Relaxed point defects in MoO4Cu2 (C2/c)

Each is one defect in a periodic cell, named by the atoms that it adds and removes. Nearby atoms may have rearranged, and its site needn't be the most stable one. Unless it was free, the lattice is the bulk crystal's, which may come from another functional.

One O vacancy (Cu24Mo12O47, charge +2), loosely relaxed in r2SCAN+rVV10:
83
Lattice="1.8041 0 -9.6518 6.0907 8.7258 -0.523 6.0907 -8.7258 -0.523" pbc="T T T"
O 8.854 -3.513 -9.693
O 8.813 2.349 -9.705
O 8.923 -6.518 -9.414
O 9.07 -0.797 -9.398
O 9.015 5.053 -9.407
Cu 10.629 -3.597 -9.255
O 2.887 -0.767 -9.157
Cu 10.825 -0.494 -9.169
Mo 8.077 -8.006 -9.071
Mo 7.723 -1.854 -8.986
Cu 10.497 2.011 -8.972
Mo 7.657 4.002 -9.003
Cu 4.721 -3.597 -8.719
Cu 4.657 -0.82 -8.699
O 12.575 -0.281 -8.726
Cu 4.651 2.365 -8.68
O 6.337 5.102 -8.59
O 6.434 -0.741 -8.549
O 6.495 -3.501 -8.279
O 6.451 2.37 -8.259
O 8.407 -2.37 -7.272
O 8.394 3.503 -7.297
O 8.564 -5.07 -6.988
O 8.564 0.788 -6.978
O 8.538 6.709 -6.98
Cu 10.182 3.512 -6.908
Cu 10.174 -2.262 -6.817
O 2.316 0.673 -6.7
Cu 10.356 0.726 -6.744
Mo 7.214 -4.016 -6.579
Mo 7.213 1.852 -6.574
Mo 7.201 7.743 -6.486
O 5.889 -5.154 -6.266
Cu 4.24 -2.233 -6.306
Cu 4.093 0.731 -6.269
O 12.138 0.655 -6.312
Cu 4.266 3.589 -6.294
O 5.89 0.77 -6.153
O 5.866 6.66 -6.17
O 6.041 3.503 -5.857
O 6.005 -2.409 -5.846
O 7.93 -3.521 -4.868
O 7.955 2.36 -4.873
O 8.069 -0.78 -4.581
O 8.095 5.082 -4.582
O 8.105 -6.514 -4.516
Cu 9.711 -3.596 -4.425
Cu 9.856 -0.641 -4.441
Cu 9.722 2.275 -4.403
O 1.845 -0.529 -4.278
Mo 6.77 4.003 -4.151
Mo 6.784 -7.574 -4.091
Mo 6.765 -1.872 -4.146
O 11.632 -0.577 -3.992
Cu 3.792 -3.567 -3.88
Cu 3.636 -0.651 -3.877
Cu 3.816 2.288 -3.885
O 5.42 5.072 -3.751
O 5.422 -6.556 -3.666
O 5.42 -0.809 -3.75
O 5.595 2.338 -3.458
O 5.56 -3.536 -3.421
O 7.486 -2.374 -2.452
O 7.493 3.501 -2.448
O 7.628 6.529 -2.252
O 7.62 -5.087 -2.129
O 7.683 0.784 -2.133
Cu 9.258 -2.299 -1.992
O 1.378 0.558 -1.856
Cu 9.25 3.557 -1.928
Mo 6.296 7.582 -1.88
Cu 9.467 0.733 -1.846
Mo 6.313 1.832 -1.752
Mo 6.267 -4.033 -1.721
Cu 3.344 -2.279 -1.476
Cu 3.188 0.635 -1.499
Cu 3.329 3.566 -1.464
O 11.237 0.606 -1.417
O 4.979 0.754 -1.352
O 4.966 6.582 -1.342
O 4.953 -5.109 -1.23
O 5.127 -2.354 -1.016
O 5.111 3.492 -1.047

One O vacancy (Cu24Mo12O47, charge +1, atomic moments summing to 0.9 μB), loosely relaxed in r2SCAN+rVV10:
83
Lattice="1.8041 0 -9.6518 6.0907 8.7258 -0.523 6.0907 -8.7258 -0.523" pbc="T T T"
O 8.853 -3.488 -9.691
O 8.829 2.348 -9.691
O 8.917 -6.428 -9.407
O 9.037 -0.777 -9.389
O 9.009 5.052 -9.4
Cu 10.627 -3.583 -9.239
O 2.843 -0.645 -9.2
Cu 10.803 -0.492 -9.175
Mo 8.004 -7.873 -9.04
Mo 7.701 -1.847 -8.982
Cu 10.556 2.027 -9.032
Mo 7.658 3.996 -8.996
Cu 4.716 -3.595 -8.719
Cu 4.604 -0.74 -8.714
O 12.548 -0.264 -8.717
Cu 4.653 2.384 -8.667
O 6.385 -0.763 -8.552
O 6.334 5.085 -8.574
O 6.494 -3.505 -8.277
O 6.455 2.356 -8.253
O 8.395 -2.355 -7.267
O 8.398 3.499 -7.292
O 8.569 -5.054 -6.979
O 8.571 0.785 -6.979
O 8.524 6.652 -6.999
Cu 10.188 3.501 -6.911
Cu 10.168 -2.243 -6.823
Cu 10.366 0.729 -6.766
Mo 7.215 -4.007 -6.571
O 2.348 0.616 -6.641
Mo 7.221 1.848 -6.57
Mo 7.227 7.738 -6.51
O 5.894 -5.152 -6.264
Cu 4.232 -2.253 -6.313
Cu 4.125 0.651 -6.255
O 12.141 0.654 -6.318
Cu 4.271 3.583 -6.291
O 5.86 6.677 -6.191
O 5.913 0.755 -6.142
O 6.047 3.493 -5.851
O 5.999 -2.407 -5.841
O 7.93 -3.513 -4.861
O 7.965 2.357 -4.866
O 8.066 -0.776 -4.577
O 8.094 5.079 -4.566
O 8.115 -6.519 -4.543
Cu 9.713 -3.592 -4.42
Cu 9.857 -0.647 -4.442
Cu 9.736 2.267 -4.403
O 1.831 -0.565 -4.28
Mo 6.797 -7.583 -4.101
Mo 6.756 -1.866 -4.145
Mo 6.774 3.993 -4.143
O 11.639 -0.596 -4.015
Cu 3.791 -3.563 -3.873
Cu 3.622 -0.675 -3.87
Cu 3.826 2.262 -3.886
O 5.423 5.06 -3.753
O 5.434 -6.558 -3.668
O 5.411 -0.807 -3.741
O 5.56 -3.534 -3.42
O 5.605 2.328 -3.448
O 7.474 -2.358 -2.447
O 7.499 3.5 -2.437
O 7.631 6.589 -2.185
O 7.626 -5.066 -2.137
O 7.706 0.792 -2.117
Cu 9.249 -2.33 -2.005
O 1.406 0.567 -1.908
Cu 9.498 0.693 -1.886
Cu 9.257 3.551 -1.911
Mo 6.227 7.597 -1.847
Mo 6.272 -4.023 -1.717
Mo 6.327 1.83 -1.738
Cu 3.336 -2.25 -1.456
O 11.279 0.479 -1.547
Cu 3.202 0.624 -1.514
Cu 3.334 3.562 -1.467
O 4.995 0.747 -1.342
O 4.959 6.496 -1.339
O 4.961 -5.103 -1.226
O 5.119 -2.352 -1.018
O 5.116 3.476 -1.038

One Cu vacancy (Cu23Mo12O48, charge -1), loosely relaxed in r2SCAN+rVV10:
83
Lattice="1.8041 0 -9.6518 6.0907 8.7258 -0.523 6.0907 -8.7258 -0.523" pbc="T T T"
O 8.876 -3.496 -9.679
O 8.851 2.363 -9.665
O 8.983 -6.563 -9.39
O 8.985 -0.794 -9.371
O 9.034 5.132 -9.372
Cu 10.66 -3.575 -9.243
Cu 10.779 -0.669 -9.221
O 2.752 -0.557 -9.151
Cu 10.608 2.19 -9.208
Mo 7.654 -7.64 -8.975
Mo 7.789 4.062 -8.968
Mo 7.635 -1.862 -8.948
O 12.563 -0.576 -8.784
Cu 4.526 -0.584 -8.703
Cu 4.689 2.266 -8.711
O 6.31 -6.584 -8.556
O 6.367 5.056 -8.565
O 6.307 -0.774 -8.549
O 6.53 -3.486 -8.256
O 6.456 2.296 -8.252
O 8.421 -2.305 -7.255
O 8.4 3.491 -7.256
O 8.534 -5.052 -6.973
O 8.534 0.773 -6.974
O 8.56 6.596 -6.969
Cu 10.186 -2.243 -6.814
Cu 10.33 0.658 -6.817
Cu 10.162 3.546 -6.773
O 2.291 0.589 -6.745
Mo 7.159 -3.988 -6.623
Mo 7.165 1.817 -6.586
Mo 7.213 7.652 -6.562
O 12.111 0.566 -6.368
Cu 4.254 -2.239 -6.262
Cu 4.067 0.65 -6.282
Cu 4.236 3.562 -6.281
O 5.862 -5.077 -6.118
O 5.865 0.726 -6.107
O 5.89 6.571 -6.14
O 6.032 -2.344 -5.86
O 6.019 3.469 -5.857
O 7.945 -3.464 -4.88
O 7.926 2.334 -4.868
O 8.11 5.058 -4.575
O 8.089 -6.582 -4.549
Cu 9.723 -3.576 -4.456
O 8.105 -0.746 -4.542
Cu 9.901 -0.653 -4.394
Cu 9.703 2.23 -4.415
O 1.858 -0.567 -4.333
Mo 6.797 -1.862 -4.153
Mo 6.785 3.972 -4.157
Mo 6.754 -7.654 -4.143
O 11.682 -0.586 -3.954
Cu 3.822 -3.587 -3.884
Cu 3.636 -0.688 -3.881
Cu 3.794 2.259 -3.881
O 5.428 5.027 -3.756
O 5.41 -6.597 -3.725
O 5.432 -0.814 -3.739
O 5.603 -3.509 -3.43
O 5.572 2.329 -3.431
O 7.517 3.482 -2.461
O 7.519 -2.345 -2.442
O 7.685 6.598 -2.154
O 7.688 -5.054 -2.135
O 7.636 0.79 -2.109
Cu 9.307 3.492 -2.075
Cu 9.296 -2.263 -1.992
Cu 9.43 0.66 -1.981
O 1.4 0.583 -1.913
Mo 6.335 -3.998 -1.722
Mo 6.284 1.858 -1.719
Mo 6.338 7.646 -1.726
Cu 3.396 -2.204 -1.548
Cu 3.179 0.65 -1.467
O 11.211 0.569 -1.546
Cu 3.396 3.596 -1.442
O 4.998 -5.076 -1.325
O 4.971 0.761 -1.307
O 5.001 6.574 -1.327
O 5.149 -2.356 -1.027
O 5.182 3.506 -1.026

One Mo vacancy (Cu24Mo11O48, charge -6), loosely relaxed in r2SCAN+rVV10:
83
Lattice="1.8041 0 -9.6518 6.0907 8.7258 -0.523 6.0907 -8.7258 -0.523" pbc="T T T"
O 8.789 -3.396 -9.769
O 8.752 2.261 -9.694
O 11.498 3.099 -9.548
O 8.981 -0.757 -9.413
O 9.009 5.011 -9.394
Cu 10.574 -3.843 -9.254
Cu 10.774 -0.698 -9.286
O 2.852 -0.743 -9.109
Cu 4.887 1.747 -9.064
Mo 7.673 -1.871 -8.968
Mo 7.674 3.956 -8.967
Cu 10.499 1.745 -8.894
O 12.494 -0.745 -8.823
Cu 4.758 -3.807 -8.69
Cu 4.572 -0.703 -8.646
O 6.365 -0.757 -8.53
O 6.321 4.994 -8.541
O 3.808 3.052 -8.435
O 6.549 -3.393 -8.165
O 6.6 2.25 -8.25
O 8.525 -2.327 -7.272
O 8.438 3.467 -7.251
O 8.582 6.47 -7.061
O 8.58 0.714 -6.942
Cu 10.306 -2.206 -6.82
Cu 10.218 3.574 -6.82
Mo 7.339 7.743 -6.779
O 8.562 -5.037 -6.675
Cu 10.364 0.569 -6.746
O 2.355 0.461 -6.598
Mo 7.236 1.821 -6.563
Cu 4.259 3.329 -6.561
Mo 7.263 -3.909 -6.475
O 12.149 0.589 -6.434
Cu 4.285 -2.279 -6.322
Cu 4.102 0.67 -6.345
O 5.895 0.74 -6.122
O 5.991 6.642 -6.1
O 5.907 -4.95 -6.029
O 6.068 -2.197 -5.844
O 6.025 3.434 -5.847
O 7.97 -3.319 -4.776
O 7.971 2.327 -4.838
O 8.093 5.019 -4.572
O 8.102 -6.675 -4.499
O 8.132 -0.64 -4.547
Cu 9.941 -0.655 -4.352
Cu 9.746 2.246 -4.401
Cu 9.742 -3.446 -4.327
O 1.805 -0.656 -4.288
Mo 6.755 3.957 -4.151
Mo 6.767 -7.81 -4.144
Mo 6.765 -1.681 -4.142
O 11.721 -0.645 -3.99
Cu 3.78 -3.466 -3.94
Cu 3.585 -0.664 -3.925
Cu 3.793 2.229 -3.881
O 5.437 -6.668 -3.794
O 5.394 -0.643 -3.74
O 5.427 5.025 -3.715
O 5.556 -3.32 -3.506
O 5.566 2.326 -3.453
O 7.499 3.441 -2.451
O 7.462 -2.189 -2.439
O 7.639 -4.939 -2.267
O 7.652 0.749 -2.164
O 7.542 6.649 -2.18
Cu 9.246 -2.26 -1.964
O 1.39 0.59 -1.857
Cu 9.446 0.69 -1.925
Mo 6.278 -3.906 -1.813
Cu 9.278 3.364 -1.785
O 11.195 0.479 -1.675
Mo 6.311 1.829 -1.723
O 4.992 -5.049 -1.613
Cu 3.229 -2.207 -1.463
Cu 3.177 0.566 -1.549
Cu 3.325 3.586 -1.47
Mo 6.2 7.755 -1.498
O 4.961 0.723 -1.344
O 4.949 6.487 -1.216
O 5.011 -2.333 -1.01
O 5.103 3.471 -1.035

One Mo vacancy (Cu24Mo11O48, charge -5, atomic moments summing to 1 μB), loosely relaxed in r2SCAN+rVV10:
83
Lattice="1.8041 0 -9.6518 6.0907 8.7258 -0.523 6.0907 -8.7258 -0.523" pbc="T T T"
O 8.798 -3.391 -9.767
O 8.751 2.248 -9.694
O 11.46 3.134 -9.549
O 8.983 -0.756 -9.414
O 9.016 4.985 -9.389
Cu 10.579 -3.817 -9.258
Cu 10.774 -0.699 -9.279
O 2.852 -0.731 -9.109
Mo 7.672 -1.862 -8.969
Cu 4.857 1.731 -9.03
Mo 7.672 3.925 -8.968
Cu 10.502 1.734 -8.914
O 12.491 -0.729 -8.823
Cu 4.76 -3.802 -8.687
Cu 4.569 -0.704 -8.654
O 6.359 -0.757 -8.525
O 6.324 4.979 -8.548
O 3.859 3.114 -8.424
O 6.544 -3.394 -8.171
O 6.597 2.242 -8.248
O 8.518 -2.335 -7.282
O 8.437 3.455 -7.255
O 8.582 6.478 -7.065
O 8.577 0.71 -6.941
Cu 10.297 -2.199 -6.818
Cu 10.207 3.572 -6.799
Mo 7.339 7.752 -6.776
O 8.553 -5.047 -6.682
Cu 10.362 0.573 -6.744
O 2.35 0.475 -6.604
Mo 7.232 1.812 -6.556
Mo 7.262 -3.914 -6.469
Cu 4.26 3.33 -6.531
O 12.145 0.597 -6.434
Cu 4.28 -2.263 -6.304
Cu 4.096 0.663 -6.332
O 5.89 0.736 -6.122
O 5.984 6.65 -6.113
O 5.898 -4.949 -6.044
O 6.067 -2.201 -5.845
O 6.031 3.431 -5.845
O 7.97 -3.322 -4.781
O 7.969 2.32 -4.839
O 8.098 5.018 -4.571
O 8.104 -6.669 -4.496
O 8.136 -0.643 -4.548
Cu 9.945 -0.657 -4.355
Cu 9.742 2.234 -4.403
Cu 9.744 -3.453 -4.335
O 1.804 -0.65 -4.292
Mo 6.767 -7.802 -4.143
Mo 6.765 -1.679 -4.144
Mo 6.76 3.959 -4.149
O 11.724 -0.641 -3.987
Cu 3.784 -3.466 -3.939
Cu 3.584 -0.664 -3.925
Cu 3.796 2.221 -3.881
O 5.434 -6.662 -3.795
O 5.393 -0.646 -3.739
O 5.429 5.023 -3.718
O 5.56 -3.323 -3.502
O 5.568 2.321 -3.452
O 7.5 3.434 -2.451
O 7.464 -2.193 -2.441
O 7.645 -4.939 -2.253
O 7.654 0.741 -2.163
O 7.549 6.653 -2.169
Cu 9.252 -2.246 -1.982
O 1.392 0.598 -1.855
Cu 9.448 0.676 -1.94
Mo 6.281 -3.912 -1.818
Cu 9.281 3.349 -1.802
O 11.194 0.487 -1.671
Mo 6.311 1.818 -1.732
O 4.997 -5.052 -1.606
Cu 3.237 -2.202 -1.466
Cu 3.177 0.573 -1.548
Cu 3.337 3.586 -1.497
Mo 6.198 7.759 -1.503
O 4.962 0.718 -1.346
O 4.95 6.49 -1.216
O 5.017 -2.338 -1.001
O 5.105 3.459 -1.033

One interstitial O atom (Cu24Mo12O49, charge -2), loosely relaxed in r2SCAN+rVV10:
85
Lattice="1.8041 0 -9.6518 6.0907 8.7258 -0.523 6.0907 -8.7258 -0.523" pbc="T T T"
O 8.905 2.348 -9.662
O 8.816 -3.461 -9.635
O 9.059 -6.555 -9.405
O 8.972 -0.765 -9.367
Cu 10.695 2.203 -9.273
O 9.01 5.051 -9.261
Cu 10.789 -0.704 -9.178
O 2.703 -0.556 -9.229
Cu 10.601 -3.597 -9.12
Mo 7.792 -7.725 -9.015
Mo 7.627 -1.836 -8.965
Mo 7.656 3.985 -8.915
Cu 4.469 -0.702 -8.797
O 6.396 -6.677 -8.653
O 12.576 -0.564 -8.723
Cu 4.769 2.235 -8.71
Cu 4.705 -3.55 -8.616
O 6.266 -0.777 -8.569
O 6.557 2.246 -8.284
O 6.298 4.914 -8.297
O 6.485 -3.473 -8.204
O 8.386 -2.291 -7.249
O 8.448 3.422 -7.248
O 8.648 0.725 -7.024
O 8.609 -4.982 -6.94
O 8.572 6.638 -6.901
Cu 10.168 -2.187 -6.796
O 2.379 0.586 -6.764
Cu 10.453 0.713 -6.801
Cu 10.234 3.504 -6.833
Mo 7.282 1.749 -6.575
Mo 7.253 -3.94 -6.5
Mo 7.214 7.711 -6.506
O 12.247 0.676 -6.377
Cu 4.152 0.611 -6.296
Cu 4.315 3.546 -6.284
Cu 4.28 -2.207 -6.199
O 5.955 0.667 -6.166
O 5.932 -5.05 -6.135
O 5.877 6.646 -6.065
O 6.099 3.354 -5.865
O 6.062 -2.34 -5.769
O 8.031 2.25 -4.865
O 7.998 -3.434 -4.799
O 8.206 -6.498 -4.581
O 8.108 -0.676 -4.599
Cu 9.944 -0.513 -4.587
O 8.172 5.026 -4.58
Cu 9.816 2.216 -4.421
Cu 9.801 -3.516 -4.337
O 1.934 -0.505 -4.313
Mo 6.887 3.883 -4.174
Mo 6.866 -7.554 -4.075
Mo 6.878 -1.799 -4.062
O 11.767 -0.383 -4.077
Cu 3.697 -0.64 -3.871
Cu 3.897 2.267 -3.894
O 5.503 4.883 -3.878
Cu 3.858 -3.537 -3.849
O 5.525 -6.454 -3.709
O 5.482 -0.779 -3.667
O 5.62 -3.489 -3.386
O 5.658 2.27 -3.413
O 10.315 -1.905 -3.221
O 7.525 -2.29 -2.352
O 7.555 3.446 -2.425
O 7.432 6.589 -2.159
O 7.684 -5.008 -2.11
O 7.646 0.716 -2.106
Cu 9.431 0.64 -1.993
Cu 9.322 3.521 -1.974
O 1.481 0.689 -1.913
Mo 5.936 7.491 -1.801
Mo 6.315 -3.978 -1.699
Mo 6.345 1.822 -1.689
Cu 9.299 -2.338 -1.601
O 11.196 0.494 -1.591
Cu 3.178 -2.235 -1.397
Cu 3.221 0.641 -1.447
Cu 3.384 3.618 -1.412
O 5.017 -5.084 -1.276
O 5.007 0.761 -1.261
O 5.017 -2.363 -0.987
O 5.165 3.498 -0.99
O 5.078 6.436 -0.633

One interstitial O atom (Cu24Mo12O49, charge -1, atomic moments summing to 1 μB), loosely relaxed in r2SCAN+rVV10:
85
Lattice="1.8041 0 -9.6518 6.0907 8.7258 -0.523 6.0907 -8.7258 -0.523" pbc="T T T"
O 8.825 -3.469 -9.651
O 8.887 2.336 -9.657
O 9.056 -6.551 -9.401
O 8.978 -0.779 -9.367
Cu 10.682 2.217 -9.278
O 9.013 5.038 -9.274
Cu 10.78 -0.656 -9.164
O 2.7 -0.55 -9.229
Cu 10.581 -3.646 -9.115
Mo 7.774 -7.702 -9.014
Mo 7.622 -1.838 -8.965
Mo 7.666 3.969 -8.911
Cu 4.471 -0.694 -8.795
O 12.57 -0.558 -8.739
Cu 4.765 2.211 -8.698
O 6.385 -6.654 -8.646
Cu 4.712 -3.559 -8.622
O 6.271 -0.775 -8.566
O 6.549 2.243 -8.253
O 6.283 4.904 -8.347
O 6.495 -3.471 -8.208
O 8.397 -2.301 -7.254
O 8.447 3.43 -7.244
O 8.653 0.741 -6.976
O 8.617 -4.995 -6.934
O 8.582 6.627 -6.921
Cu 10.18 -2.207 -6.809
O 2.379 0.579 -6.776
Cu 10.459 0.72 -6.819
Cu 10.233 3.525 -6.831
Mo 7.275 1.763 -6.55
Mo 7.264 -3.948 -6.5
Mo 7.227 7.699 -6.528
O 12.241 0.663 -6.385
Cu 4.152 0.604 -6.306
Cu 4.317 3.541 -6.262
Cu 4.291 -2.217 -6.207
O 5.934 -5.047 -6.14
O 5.951 0.68 -6.141
O 5.889 6.632 -6.089
O 6.073 -2.341 -5.77
O 6.101 3.384 -5.841
O 8.003 -3.443 -4.8
O 8.025 2.277 -4.843
O 8.199 -6.502 -4.564
O 8.118 -0.693 -4.622
Cu 9.97 -0.531 -4.609
O 8.167 5.042 -4.564
Cu 9.809 2.253 -4.419
Cu 9.794 -3.491 -4.311
O 1.947 -0.505 -4.338
Mo 6.868 -7.577 -4.094
Mo 6.88 -1.804 -4.069
O 11.791 -0.45 -4.103
Mo 6.866 3.923 -4.148
Cu 3.86 -3.544 -3.867
Cu 3.711 -0.634 -3.882
Cu 3.891 2.277 -3.887
O 5.501 4.947 -3.806
O 5.512 -6.497 -3.723
O 5.498 -0.779 -3.671
O 5.621 -3.489 -3.396
O 5.651 2.288 -3.412
O 10.228 -1.75 -3.146
O 7.542 -2.315 -2.37
O 7.543 3.46 -2.416
O 7.68 -5.032 -2.115
O 7.647 0.728 -2.11
O 7.45 6.592 -2.138
Cu 9.433 0.666 -1.985
Cu 9.312 3.529 -1.972
O 1.455 0.635 -1.917
Mo 5.98 7.528 -1.789
Mo 6.315 -3.991 -1.715
Mo 6.33 1.815 -1.695
Cu 9.316 -2.38 -1.602
O 11.206 0.522 -1.599
Cu 3.207 0.627 -1.454
Cu 3.193 -2.249 -1.383
Cu 3.38 3.563 -1.422
O 5.012 -5.087 -1.292
O 4.997 0.747 -1.275
O 5.033 -2.369 -0.989
O 5.158 3.474 -0.982
O 5.088 6.434 -0.668

One interstitial Cu atom (Cu25Mo12O48, charge +1), loosely relaxed in r2SCAN+rVV10:
85
Lattice="1.8041 0 -9.6518 6.0907 8.7258 -0.523 6.0907 -8.7258 -0.523" pbc="T T T"
O 8.85 2.282 -9.675
O 8.858 -3.504 -9.647
O 9.009 -6.551 -9.36
O 9.024 -0.789 -9.356
O 9.001 5.019 -9.292
Cu 10.627 -3.576 -9.199
Cu 10.821 -0.69 -9.213
O 2.769 -0.529 -9.16
Cu 10.622 2.197 -9.219
Mo 7.696 -7.632 -8.918
Mo 7.683 -1.854 -8.937
Mo 7.625 3.893 -8.904
O 12.6 -0.599 -8.769
Cu 4.546 -0.635 -8.709
Cu 4.722 2.208 -8.712
O 6.326 -6.597 -8.53
Cu 4.718 -3.595 -8.511
O 6.337 -0.788 -8.545
O 6.321 4.993 -8.511
O 6.502 2.27 -8.261
O 6.513 -3.494 -8.22
O 8.418 -2.352 -7.233
O 8.414 3.403 -7.235
O 8.562 -5.077 -6.957
O 8.566 0.656 -6.988
O 8.565 6.582 -6.913
Cu 10.194 -2.267 -6.8
Cu 10.367 0.608 -6.832
Cu 10.196 3.525 -6.805
O 2.324 0.582 -6.716
Mo 7.257 1.734 -6.552
Mo 7.245 -4 -6.516
Mo 7.211 7.643 -6.532
O 12.142 0.578 -6.385
Cu 4.101 0.643 -6.284
Cu 4.261 3.523 -6.313
Cu 4.264 -2.257 -6.221
O 5.896 -5.062 -6.123
O 5.893 0.71 -6.141
O 5.897 6.554 -6.105
O 6.039 3.438 -5.879
O 6.044 -2.349 -5.809
O 7.942 2.237 -4.855
O 7.968 -3.486 -4.822
O 8.126 -6.53 -4.597
O 8.089 -0.766 -4.543
Cu 9.731 2.198 -4.454
O 8.116 4.945 -4.537
Cu 9.744 -3.575 -4.378
Cu 9.878 -0.637 -4.413
O 1.854 -0.549 -4.305
Mo 6.793 -7.592 -4.175
Mo 6.732 3.904 -4.204
Mo 6.764 -1.839 -4.11
O 11.644 -0.508 -3.963
Cu 3.636 -0.645 -3.878
Cu 3.831 2.242 -3.887
O 5.436 -6.541 -3.788
Cu 3.815 -3.623 -3.828
O 5.427 -0.764 -3.699
O 5.453 5.018 -3.716
O 5.591 -3.49 -3.396
O 5.609 2.287 -3.426
O 7.56 3.364 -2.456
O 7.521 -2.339 -2.421
O 7.712 6.786 -2.205
O 7.709 -5.037 -2.141
O 7.623 0.669 -2.116
Cu 9.39 3.307 -2.078
Cu 9.301 -2.266 -1.989
Cu 9.424 0.625 -1.962
O 1.373 0.689 -1.918
Mo 6.349 -4.003 -1.707
Mo 6.301 1.747 -1.708
Mo 6.258 7.787 -1.738
Cu 3.453 -2.032 -1.534
O 11.208 0.602 -1.519
Cu 3.148 0.724 -1.454
Cu 3.409 3.573 -1.489
Cu 7.661 5.028 -1.531
O 5.058 -5.13 -1.319
O 4.946 0.718 -1.282
O 5.006 6.614 -1.321
O 5.172 -2.357 -0.998
O 5.175 3.456 -1.014

One interstitial Mo atom (Cu24Mo13O48, charge +6), loosely relaxed in r2SCAN+rVV10:
85
Lattice="1.8041 0 -9.6518 6.0907 8.7258 -0.523 6.0907 -8.7258 -0.523" pbc="T T T"
O 8.871 2.363 -9.681
O 8.809 -3.675 -9.607
O 8.96 -6.543 -9.385
O 8.994 -0.812 -9.429
O 8.997 5.109 -9.375
Cu 10.636 -3.579 -9.228
Cu 10.777 -0.795 -9.233
O 2.807 -0.628 -9.188
Cu 10.626 2.224 -9.146
Mo 7.67 -8.125 -8.971
Mo 7.682 -5.231 -8.956
Mo 7.67 -1.833 -8.975
Mo 7.668 4.024 -8.97
Cu 4.721 2.209 -8.803
Cu 4.701 -3.578 -8.713
Cu 4.561 -0.799 -8.707
O 12.53 -0.624 -8.75
O 6.387 -6.534 -8.552
O 6.339 5.109 -8.566
O 6.344 -0.812 -8.521
O 6.528 -3.672 -8.337
O 6.47 2.36 -8.259
O 8.398 3.499 -7.277
O 8.481 -5.055 -7.171
O 8.365 -2.364 -7.248
O 8.578 0.781 -7.013
Cu 10.174 3.564 -6.866
O 8.535 6.569 -6.91
Cu 10.158 -2.331 -6.816
O 2.351 0.504 -6.751
Cu 10.377 0.721 -6.82
Mo 7.217 1.828 -6.579
O 12.164 0.612 -6.38
Mo 7.22 7.6 -6.384
Mo 7.192 -3.827 -6.33
Cu 4.259 -2.161 -6.342
Cu 4.21 3.547 -6.253
Cu 4.09 0.666 -6.208
O 5.891 0.737 -6.165
O 5.853 -4.908 -6.056
O 5.854 6.566 -6.067
O 6.061 -2.249 -5.874
O 5.994 3.453 -5.826
O 7.957 2.331 -4.881
O 8.009 -3.489 -4.747
O 8.108 -6.521 -4.581
O 8.092 -0.649 -4.591
O 8.073 5.062 -4.594
Cu 9.894 -0.579 -4.498
Cu 9.723 2.257 -4.425
Cu 9.773 -3.54 -4.302
O 1.867 -0.584 -4.242
Mo 6.769 -7.574 -4.143
Mo 6.775 -1.67 -4.138
Mo 6.771 3.967 -4.142
Cu 3.766 -3.542 -3.987
O 11.67 -0.582 -4.045
Cu 3.815 2.259 -3.857
Cu 3.645 -0.591 -3.792
O 5.431 -6.518 -3.702
O 5.446 -0.659 -3.696
O 5.465 5.061 -3.692
O 5.534 -3.495 -3.557
O 5.582 2.329 -3.405
O 7.545 3.453 -2.458
O 7.47 -2.258 -2.415
O 7.675 -4.908 -2.234
O 7.678 6.564 -2.221
O 7.644 0.736 -2.122
Cu 9.444 0.667 -2.08
Mo 6.318 -3.85 -1.963
Cu 9.273 -2.179 -1.952
Cu 9.324 3.541 -2.007
O 1.372 0.61 -1.906
Mo 6.313 7.6 -1.902
Mo 6.318 1.828 -1.707
Cu 3.375 -2.334 -1.474
O 11.182 0.506 -1.536
Cu 3.16 0.719 -1.468
Cu 3.356 3.58 -1.421
O 4.997 6.57 -1.379
O 4.958 0.779 -1.275
O 5.059 -5.063 -1.104
O 5.171 -2.371 -1.052
O 5.132 3.498 -1.011
